Relaxed structures from a DFT study of Al substituting for Rh at the asymmetric 52.2° grain boundary (3 -4 0)/(2 -11 10) (Σ75) in CsCl-type RhAl

They can include metastable forms and reference structures, such as a clean host or a free molecule. Learned potentials proposed many of the starting structures, and made any amorphous part.

A form of the boundary (Al167Rh151), relaxed in r2SCAN:
318
Lattice="8.9356 0 0.0022 -2.9785 14.8927 0 0.8307 7.8962 32.7281" pbc="T T T"
Rh 0 0 0
Rh 2.979 14.885 0.004
Al -1.481 12.82 0.313
Al 1.496 12.821 0.314
Al 4.476 12.817 0.317
Rh 0.01 10.729 0.59
Rh 2.99 10.727 0.586
Rh 5.963 10.723 0.598
Al -1.485 8.633 0.89
Al 1.494 8.634 0.886
Al 4.47 8.634 0.901
Rh 5.949 6.548 1.189
Rh -0.003 6.552 1.18
Rh 2.973 6.554 1.186
Al 1.474 4.466 1.489
Al 4.453 4.463 1.496
Al 7.436 4.463 1.489
Rh -0.006 2.365 1.764
Rh 2.968 2.366 1.781
Rh 5.944 2.369 1.767
Al -1.487 15.178 2.109
Al 1.493 15.182 2.111
Al 4.466 15.178 2.107
Rh 0.009 13.125 2.378
Rh 2.992 13.104 2.395
Rh 5.966 13.106 2.397
Al -1.488 11.022 2.66
Al 1.515 11.021 2.657
Al 4.48 11.019 2.684
Rh 0.011 8.924 2.948
Rh 2.976 8.932 2.972
Rh 5.967 8.922 2.969
Al 1.483 6.842 3.299
Al 4.451 6.836 3.301
Al 7.429 6.833 3.284
Rh 5.932 4.746 3.546
Rh -0.021 4.759 3.532
Rh 2.947 4.766 3.549
Al 1.473 2.668 3.842
Al 7.428 2.66 3.826
Al 4.442 2.663 3.861
Rh 0.002 15.47 4.211
Rh 2.987 15.48 4.18
Rh 5.957 15.451 4.187
Al 1.525 13.418 4.524
Al -1.493 13.404 4.566
Al 4.505 13.402 4.569
Rh 0.03 11.317 4.658
Rh 3.003 11.316 4.743
Rh 5.977 11.312 4.736
Al 4.466 9.192 5.028
Al -1.385 9.203 5.055
Al 1.451 9.22 5.131
Rh 5.937 7.099 5.339
Rh -0.02 7.127 5.35
Rh 2.944 7.12 5.377
Al 4.375 5.072 5.663
Al 7.433 5.083 5.668
Rh -0.037 2.959 5.841
Al 1.409 5.081 5.753
Rh 2.919 2.971 5.904
Rh 5.93 2.956 5.866
Al -1.499 15.78 6.349
Al 4.534 15.765 6.345
Al 1.465 15.751 6.414
Rh 0.034 13.673 6.601
Rh 3.006 13.713 6.602
Al -1.354 11.478 6.726
Al 1.445 11.541 6.722
Al 4.485 11.609 6.846
Rh 6.062 13.645 6.848
Rh 6.057 9.415 6.958
Rh 3.056 9.447 7.068
Al 7.446 7.249 7.543
Al 1.354 7.492 7.468
Rh 5.803 5.357 7.69
Al 4.401 3.25 7.828
Al 7.422 3.513 7.822
Al 4.413 7.432 7.76
Al 1.299 3.306 7.914
Rh 2.807 5.396 7.887
Rh 3.127 16.102 8.348
Al -1.082 9.58 8.674
Al -0.892 14.44 8.793
Al 4.881 9.979 8.888
Rh 0.101 11.829 8.917
Al 2.462 10.873 8.952
Al 1.899 13.771 8.975
Al 6.568 12.165 9.076
Al 5.415 15.002 9.093
Rh 4.243 12.764 9.169
Al 0.969 16.262 9.745
Rh -1.569 16.682 9.842
Al 7.853 2.524 10.046
Rh 5.437 3.507 9.991
Al 2.924 4.062 10.038
Rh 0.43 4.635 9.981
Al 6.949 5.56 9.971
Rh 4.427 6.248 10.223
Al 1.951 6.817 10.159
Rh -0.52 7.644 10.242
Al 5.915 8.235 10.602
Rh 3.368 9.071 10.632
Al 0.82 9.762 10.756
Rh 7.257 10.464 10.911
Al 4.778 11.22 11.13
Rh 2.293 11.877 11.144
Al -0.156 12.572 11.257
Rh 6.319 13.254 11.328
Al 3.829 13.967 11.361
Rh 1.398 14.575 11.598
Al -1.051 15.227 11.702
Al 2.914 16.63 11.793
Rh 5.386 15.903 11.854
Al 0.933 3.126 11.982
Rh 0.442 17.338 11.972
Rh 7.407 3.856 12.122
Al 4.901 4.567 12.163
Al -0.05 5.928 12.219
Rh 2.406 5.226 12.263
Rh 6.418 6.61 12.432
Al 3.889 7.315 12.466
Rh 1.4 8.003 12.586
Al 7.877 8.696 12.679
Rh 5.375 9.412 12.869
Al 2.867 10.104 12.926
Rh 0.388 10.806 13.095
Al 6.83 11.525 13.194
Rh 4.343 12.213 13.35
Al 1.875 12.9 13.439
Rh -0.617 13.571 13.565
Al 5.864 14.262 13.67
Rh 3.394 14.972 13.759
Al 0.923 15.661 13.837
Rh -1.543 16.365 13.967
Al 4.897 17.061 14.016
Rh 2.418 17.757 14.106
Al 2.909 3.56 14.188
Rh 0.43 4.25 14.27
Al 6.885 4.938 14.358
Rh 4.396 5.643 14.438
Al 1.908 6.335 14.508
Rh 8.366 7.019 14.603
Al 5.887 7.714 14.706
Rh 3.399 8.413 14.801
Al 0.918 9.097 14.904
Rh 7.368 9.802 15.036
Al 4.879 10.502 15.156
Rh 2.396 11.192 15.273
Al -0.089 11.892 15.392
Rh 6.361 12.585 15.515
Al 3.879 13.297 15.629
Rh 1.402 13.981 15.724
Al -1.078 14.68 15.84
Rh 5.384 15.373 15.937
Al 2.903 16.063 16.012
Rh 0.43 16.76 16.116
Al -2.062 17.46 16.201
Rh 4.39 18.144 16.283
Al 4.887 3.949 16.364
Rh 2.406 4.647 16.444
Al 8.858 5.33 16.526
Rh 6.366 6.031 16.611
Al 3.893 6.728 16.716
Rh 1.412 7.417 16.79
Al 7.874 8.11 16.888
Rh 5.393 8.81 17.003
Al 2.916 9.493 17.099
Rh 0.435 10.206 17.212
Al 6.885 10.899 17.335
Rh 4.4 11.598 17.455
Al 1.917 12.288 17.572
Rh -0.573 12.989 17.691
Al 5.878 13.694 17.823
Rh 3.397 14.378 17.926
Al 0.908 15.077 18.021
Rh -1.57 15.771 18.125
Al 4.888 16.455 18.219
Rh 2.4 17.148 18.289
Al -0.089 17.853 18.37
Rh 6.365 18.541 18.457
Al 3.887 19.231 18.539
Rh 4.378 5.033 18.621
Al 1.899 5.73 18.712
Rh 8.339 6.425 18.76
Al 5.873 7.13 18.891
Rh 3.402 7.818 18.969
Al 0.932 8.528 19.057
Rh 7.413 9.22 19.162
Al 4.921 9.891 19.289
Rh 2.453 10.577 19.377
Al -0.034 11.266 19.534
Rh 6.408 11.985 19.633
Al 3.929 12.686 19.802
Rh 1.421 13.378 19.859
Al -1.081 14.095 20.049
Rh 5.395 14.787 20.141
Al 2.907 15.476 20.262
Rh 0.378 16.181 20.296
Al 6.846 16.863 20.509
Rh 4.39 17.565 20.464
Al 1.895 18.223 20.564
Rh -0.611 18.935 20.605
Al 5.863 19.665 20.745
Rh 6.353 5.453 20.755
Al 3.882 6.161 20.935
Rh 1.41 6.887 20.873
Al 7.846 7.564 21.026
Rh 5.398 8.215 21.13
Al 2.967 8.824 21.367
Rh 0.477 9.537 21.4
Al 6.952 10.218 21.471
Rh 4.503 10.914 21.583
Al 2.018 11.571 21.597
Rh -0.462 12.327 21.817
Al 5.975 13.028 21.971
Rh 3.428 13.719 22.096
Al 0.881 14.556 22.125
Rh 7.316 15.146 22.486
Rh 2.368 16.543 22.504
Al 4.845 15.974 22.569
Rh 6.366 18.155 22.747
Al 3.872 18.729 22.689
Rh 1.358 19.283 22.737
Al -1.057 20.267 22.682
Al -0.153 17.23 22.757
Rh 8.365 6.109 22.886
Al 5.827 6.528 22.982
Al 1.381 7.788 23.634
Rh 2.553 10.027 23.558
Al 0.228 10.626 23.651
Al 4.897 9.02 23.753
Rh 6.694 10.962 23.81
Al 4.334 11.918 23.776
Al 1.915 12.812 23.84
Al 7.688 8.351 23.934
Al 7.877 13.211 24.054
Rh 3.669 6.689 24.38
Rh 3.989 17.395 24.841
Al 5.496 19.485 24.813
Al -0.626 19.278 24.906
Al 2.395 19.541 24.9
Al 2.383 15.358 24.968
Rh 0.992 17.434 25.038
Al -0.65 15.541 25.185
Al 5.442 15.299 25.26
Rh 3.74 13.344 25.659
Rh 0.738 13.375 25.77
Rh 0.734 9.146 25.879
Al 2.311 11.181 25.882
Al 5.351 11.249 26.005
Al 8.149 11.312 26.001
Rh 3.79 9.078 26.125
Rh 6.762 9.117 26.126
Al 5.33 7.04 26.313
Al 2.261 7.025 26.382
Al 8.295 7.01 26.378
Rh 3.877 19.82 26.824
Rh 0.866 19.835 26.862
Rh 6.833 19.832 26.886
Al 5.386 17.71 26.974
Al -0.637 17.708 27.059
Al 2.421 17.718 27.065
Rh 0.859 15.691 27.389
Rh 3.851 15.67 27.35
Rh 6.816 15.663 27.377
Al 5.345 13.57 27.597
Al 2.33 13.599 27.7
Al 8.181 13.587 27.673
Rh 0.819 11.478 27.991
Rh 3.793 11.475 27.984
Rh 6.766 11.473 28.069
Al 2.29 9.388 28.159
Al 5.271 9.372 28.203
Al 8.289 9.387 28.162
Rh 0.839 7.34 28.54
Rh 3.809 7.311 28.548
Rh 6.794 7.321 28.516
Al -0.633 20.13 28.901
Al 2.354 20.128 28.866
Al 5.323 20.123 28.885
Rh 0.864 18.044 29.181
Rh 3.849 18.025 29.179
Rh 6.817 18.031 29.196
Al 5.313 15.949 29.429
Al -0.633 15.958 29.444
Al 2.345 15.954 29.426
Rh 0.829 13.869 29.758
Rh 3.82 13.858 29.756
Rh 6.785 13.867 29.779
Al 2.316 11.771 30.044
Al 5.281 11.769 30.07
Al 8.284 11.769 30.068
Rh 0.829 9.685 30.33
Rh 3.803 9.686 30.333
Rh 6.787 9.665 30.35
Al 2.33 7.612 30.62
Al 5.303 7.608 30.617
Al 8.283 7.613 30.618
Rh 3.828 20.425 30.946
Rh 0.852 20.421 30.96
Rh 6.802 20.425 30.964
Al -0.64 18.327 31.239
Al 2.343 18.328 31.231
Al 5.322 18.324 31.239
Rh 0.847 16.243 31.539
Rh 3.823 16.236 31.541
Rh 6.799 16.238 31.547
Al 2.325 14.157 31.826
Al 5.301 14.156 31.841
Al 8.281 14.158 31.837
Rh 0.832 12.067 32.13
Rh 3.806 12.063 32.142
Rh 6.786 12.062 32.137
Al 2.32 9.974 32.41
Al 5.3 9.97 32.413
Al 8.277 9.971 32.415
Rh 3.817 7.906 32.724

A form of the boundary (Al167Rh151), relaxed in r2SCAN:
318
Lattice="8.9356 0 0.0006 -2.9785 14.8927 0.0097 -5.0798 7.903 32.7479" pbc="T T T"
Rh 0 0 0
Rh 2.982 0.024 0.002
Al -1.482 12.82 0.315
Al 1.498 12.818 0.316
Al 4.473 12.819 0.313
Rh 0.012 10.726 0.592
Rh 2.985 10.728 0.597
Rh 5.965 10.728 0.588
Al -1.484 8.634 0.89
Al 1.492 8.635 0.899
Al 4.472 8.632 0.892
Rh 2.973 6.547 1.184
Rh -0.006 6.552 1.187
Rh 5.954 6.551 1.182
Al 1.477 4.465 1.494
Al 4.457 4.464 1.49
Al 7.433 4.464 1.488
Rh -0.013 2.367 1.779
Rh 2.968 2.373 1.767
Rh 5.95 2.363 1.767
Al -1.488 15.181 2.115
Al 1.487 15.181 2.117
Al 4.469 15.18 2.121
Rh 0.014 13.104 2.391
Rh 2.986 13.115 2.405
Rh 5.964 13.122 2.376
Al -1.464 11.019 2.658
Al 1.501 11.02 2.683
Al 4.467 11.022 2.661
Rh -0.002 8.933 2.972
Rh 2.989 8.925 2.965
Rh 5.969 8.92 2.953
Al -1.493 6.842 3.299
Al 1.476 6.839 3.29
Al 4.454 6.833 3.286
Rh 2.956 4.749 3.548
Rh 5.938 4.758 3.536
Rh -0.028 4.766 3.554
Al 1.452 2.659 3.842
Al 4.459 2.667 3.837
Al 7.425 2.674 3.849
Rh -2.981 15.466 4.214
Rh 0.005 15.474 4.177
Rh 2.976 15.472 4.22
Al -1.459 13.414 4.515
Al 1.524 13.402 4.566
Al 4.46 13.405 4.565
Rh 0.021 11.313 4.745
Rh 2.996 11.315 4.733
Rh 5.986 11.314 4.656
Al 1.485 9.201 5.027
Al -1.524 9.216 5.141
Al 4.577 9.203 5.057
Rh 2.96 7.109 5.328
Rh 5.951 7.123 5.345
Rh -0.015 7.126 5.367
Al -1.526 5.075 5.74
Al 1.419 5.07 5.667
Al 4.444 5.078 5.68
Rh 2.928 2.935 5.838
Rh -0.054 2.958 5.903
Rh 5.929 2.982 5.88
Al 1.542 15.747 6.347
Al -1.524 15.739 6.416
Al 4.465 15.779 6.361
Rh -2.948 13.671 6.601
Rh 0.014 13.693 6.598
Al -1.548 11.525 6.723
Al 4.597 11.498 6.722
Al 1.507 11.622 6.848
Rh 3.079 13.662 6.851
Rh 3.077 9.438 6.956
Rh 0.086 9.447 7.085
Al 4.394 7.358 7.523
Al -1.575 7.488 7.471
Rh 2.854 5.36 7.706
Al 1.427 3.242 7.84
Al 4.302 3.333 7.806
Al 1.439 7.432 7.764
Rh -0.098 5.362 7.854
Rh 5.829 5.374 7.852
Al 7.297 3.27 7.98
Rh 0.106 16.026 8.345
Al 4.867 9.637 8.691
Al 5.078 14.439 8.805
Al 1.915 9.998 8.895
Rh -2.873 11.855 8.921
Al -0.494 10.913 8.952
Al -1.093 13.764 8.995
Al 3.586 12.195 9.078
Al 2.456 15.076 9.125
Rh 1.271 12.829 9.166
Al -1.993 16.263 9.776
Rh 4.412 16.666 9.892
Rh 2.546 3.496 9.98
Al 4.075 5.529 9.986
Al 5.026 2.681 10.091
Al -0.061 4.072 10.054
Rh 1.464 6.233 10.228
Al -1.036 6.778 10.173
Rh 5.448 7.688 10.249
Al 2.952 8.229 10.597
Rh 0.405 9.082 10.617
Al -2.144 9.786 10.752
Rh 4.283 10.499 10.915
Al 1.808 11.254 11.126
Rh -0.671 11.903 11.148
Al -3.116 12.596 11.275
Rh 3.36 13.288 11.34
Al 0.875 14 11.382
Rh -1.551 14.593 11.64
Al -3.999 15.236 11.758
Al -0.024 16.654 11.806
Rh 2.433 15.936 11.877
Al 6.923 3.178 11.989
Rh -2.511 17.349 11.988
Rh 4.447 3.863 12.172
Al 1.955 4.563 12.164
Al 5.946 5.909 12.187
Rh -0.535 5.239 12.273
Rh 3.472 6.612 12.421
Al 0.942 7.323 12.463
Rh -1.557 8.011 12.573
Al 4.919 8.706 12.666
Rh 2.414 9.43 12.862
Al -0.095 10.115 12.918
Rh -2.573 10.82 13.095
Al 3.866 11.546 13.199
Rh 1.383 12.233 13.364
Al -1.083 12.914 13.463
Rh -3.578 13.58 13.595
Al 2.903 14.285 13.688
Rh 0.437 14.991 13.785
Al -2.038 15.677 13.867
Rh -4.503 16.38 13.997
Al 1.935 17.073 14.046
Rh -0.559 17.76 14.144
Al -0.047 3.574 14.199
Rh 6.413 4.264 14.281
Al 3.925 4.952 14.373
Rh 1.451 5.661 14.445
Al -1.045 6.35 14.507
Rh 5.414 7.035 14.597
Al 2.936 7.728 14.696
Rh 0.442 8.429 14.796
Al -2.039 9.108 14.898
Rh 4.411 9.818 15.035
Al 1.921 10.517 15.156
Rh -0.561 11.205 15.278
Al -3.047 11.903 15.414
Rh 3.399 12.6 15.537
Al 0.92 13.313 15.651
Rh -1.556 13.992 15.752
Al -4.041 14.694 15.869
Rh 2.421 15.385 15.965
Al -0.063 16.075 16.041
Rh -2.541 16.766 16.144
Al -5.023 17.474 16.226
Rh 1.43 18.156 16.305
Al 1.929 3.962 16.372
Rh -0.551 4.661 16.448
Al 5.903 5.344 16.527
Rh 3.421 6.051 16.608
Al 0.942 6.742 16.712
Rh -1.542 7.433 16.787
Al 4.921 8.123 16.884
Rh 2.436 8.826 17.001
Al -0.04 9.505 17.102
Rh -2.52 10.217 17.216
Al 3.927 10.915 17.339
Rh 1.441 11.613 17.475
Al -1.041 12.3 17.597
Rh -3.531 13 17.718
Al 2.919 13.71 17.855
Rh 0.437 14.389 17.957
Al -2.057 15.089 18.056
Rh -4.535 15.782 18.156
Al 1.924 16.467 18.246
Rh -0.571 17.157 18.307
Al -3.045 17.865 18.38
Rh -5.533 18.553 18.472
Rh 1.439 5.057 18.608
Al 0.926 19.244 18.554
Al -1.055 5.745 18.707
Rh 5.383 6.438 18.756
Al 2.918 7.141 18.886
Rh 0.443 7.827 18.968
Al -2.023 8.532 19.065
Rh 4.458 9.237 19.158
Al 1.963 9.904 19.289
Rh -0.503 10.585 19.389
Al -2.986 11.272 19.553
Rh 3.452 11.997 19.658
Al 0.974 12.702 19.834
Rh -1.534 13.388 19.891
Al -4.039 14.111 20.086
Rh 2.436 14.806 20.18
Al -0.062 15.494 20.29
Rh -2.592 16.205 20.332
Rh 1.415 17.578 20.48
Al -5.067 16.909 20.566
Al -1.076 18.254 20.589
Rh -3.567 18.955 20.58
Rh 3.391 5.469 20.765
Al -6.044 19.64 20.764
Al 0.904 6.163 20.947
Rh -1.554 6.881 20.876
Al 4.878 7.581 20.995
Rh 2.431 8.225 21.113
Al 0.005 8.817 21.37
Rh -2.48 9.529 21.413
Al 3.996 10.221 21.478
Rh 1.55 10.914 21.605
Al -0.929 11.563 21.627
Rh -3.403 12.318 21.838
Al 3.024 13.031 22.001
Rh 0.475 13.736 22.136
Al -2.072 14.589 22.156
Rh -4.568 15.129 22.504
Rh -0.584 16.585 22.525
Al 1.915 16.04 22.58
Al 0.941 18.745 22.699
Al -4.147 20.136 22.661
Al -3.195 17.288 22.766
Rh -1.667 19.322 22.773
Rh -3.532 6.151 22.86
Al 2.873 6.555 22.976
Al -1.577 7.741 23.628
Rh -0.391 9.988 23.587
Al -2.707 10.623 23.674
Al 1.972 9.053 23.758
Rh 3.753 10.962 23.832
Al 1.374 11.904 23.801
Al -4.198 8.378 23.948
Al -1.035 12.82 23.858
Al -3.987 13.181 24.061
Rh 0.773 6.792 24.408
Al -6.417 19.548 24.772
Rh -4.949 17.443 24.9
Rh 0.977 17.455 24.898
Al -3.423 19.485 24.946
Al -0.548 19.575 24.912
Al -0.559 15.386 24.989
Rh -1.975 17.458 25.047
Al -3.514 15.46 25.23
Al 2.455 15.33 25.282
Rh 0.793 13.371 25.668
Rh -2.197 13.379 25.797
Rh -2.199 9.156 25.902
Al -0.627 11.195 25.905
Al -3.717 11.32 26.03
Al 2.427 11.292 26.03
Rh 0.865 9.124 26.155
Rh 3.828 9.146 26.152
Al 2.404 7.079 26.337
Al -3.585 7.038 26.391
Al -0.663 7.07 26.406
Rh 0.934 19.86 26.849
Rh -5.049 19.836 26.873
Rh -2.048 19.882 26.914
Al 2.405 17.743 27.013
Al -3.564 17.74 27.073
Al -0.539 17.747 27.086
Rh -5.071 15.695 27.408
Rh -2.08 15.709 27.425
Rh 0.895 15.691 27.386
Al 2.403 13.602 27.611
Al -3.697 13.614 27.695
Al -0.606 13.616 27.725
Rh -2.116 11.502 28.02
Rh 0.859 11.504 28.007
Rh -5.106 11.504 28.096
Al -3.581 9.412 28.188
Al -0.644 9.415 28.186
Al 2.338 9.404 28.238
Rh -2.096 7.345 28.533
Rh 3.861 7.351 28.538
Rh 0.875 7.343 28.576
Al -6.546 20.143 28.904
Al -3.579 20.151 28.916
Al -0.572 20.158 28.911
Rh -5.059 18.059 29.217
Rh -2.076 18.068 29.204
Rh 0.907 18.051 29.199
Al -3.574 15.985 29.467
Al -0.596 15.979 29.463
Al 2.373 15.975 29.454
Rh -5.089 13.897 29.8
Rh -2.11 13.893 29.788
Rh 0.882 13.884 29.781
Al -3.588 11.795 30.092
Al -0.621 11.797 30.069
Al 2.344 11.798 30.094
Rh -2.106 9.702 30.347
Rh -5.084 9.695 30.377
Rh 0.866 9.714 30.362
Al -3.589 7.637 30.632
Al -0.608 7.636 30.636
Al 2.368 7.637 30.638
Rh -2.088 20.444 30.986
Rh 0.893 20.45 30.974
Rh -5.07 20.454 30.985
Al -6.553 18.354 31.264
Al -3.578 18.354 31.262
Al -0.597 18.353 31.259
Rh -5.074 16.266 31.571
Rh -2.093 16.27 31.568
Rh 0.885 16.265 31.565
Al -3.592 14.185 31.861
Al -0.613 14.183 31.853
Al 2.363 14.183 31.863
Rh -5.086 12.09 32.164
Rh -2.106 12.09 32.156
Rh 0.868 12.091 32.161
Al -3.594 9.998 32.44
Al -0.619 10 32.437
Al 2.362 9.997 32.437
Rh 0.877 7.901 32.741
